Relaxed structures: P63mc CdS(10-10) on I4/m Ga2Te5(100)

2 cells of CdS(10-10) on 1 of Ga2Te5(100), with [0001] along [001]; the film is strained by +1.5% and −3.4% in the plane and +1.3% along its normal. The learned potential PET-MAD placed the film on the substrate, for up to three pairs of terminations. DFT then relaxed up to 6 Å on each side of the interface, with the rest of the substrate held and the rest of the film rigid, and the same atoms of each slab alone.

The strained slab of P63mc CdS(10-10) alone (24 Cd and 24 S atoms), relaxed in r2SCAN+rVV10:
48
Lattice="6.8613 0 0 0 8.0161 0 0 0 33.6" pbc="T T F"
S 0.347 0.486 6.907
S 0.347 4.494 6.907
Cd 2.608 0.489 7.704
Cd 2.608 4.497 7.704
Cd 6.497 2.49 8.215
Cd 6.498 6.498 8.215
S 3.914 2.494 8.392
S 3.913 6.501 8.391
S 0.516 2.485 10.66
S 0.516 6.493 10.66
Cd 3.05 2.492 10.793
Cd 3.05 6.5 10.792
S 3.999 0.489 11.982
Cd 6.545 0.478 11.959
S 3.999 4.498 11.982
Cd 6.545 4.486 11.959
S 0.567 0.486 14.334
S 0.567 4.494 14.334
Cd 3.114 0.481 14.357
Cd 3.114 4.489 14.357
S 3.999 2.494 15.623
Cd 6.545 2.482 15.6
S 3.999 6.502 15.623
Cd 6.545 6.49 15.6
S 0.567 2.49 17.975
Cd 3.114 2.486 17.998
S 0.567 6.498 17.975
Cd 3.114 6.494 17.998
Cd 6.545 0.478 19.241
Cd 6.545 4.486 19.241
S 3.999 0.489 19.263
S 3.999 4.498 19.263
S 0.567 0.486 21.615
Cd 3.114 0.481 21.638
S 0.567 4.494 21.615
Cd 3.114 4.489 21.638
Cd 6.481 2.488 22.806
Cd 6.481 6.496 22.806
S 3.947 2.488 22.942
S 3.947 6.496 22.942
S 0.479 2.49 25.207
S 0.479 6.498 25.207
Cd 3.064 2.489 25.381
Cd 3.064 6.497 25.381
Cd 6.031 0.485 25.896
Cd 6.031 4.493 25.896
S 3.769 0.485 26.693
S 3.769 4.493 26.693
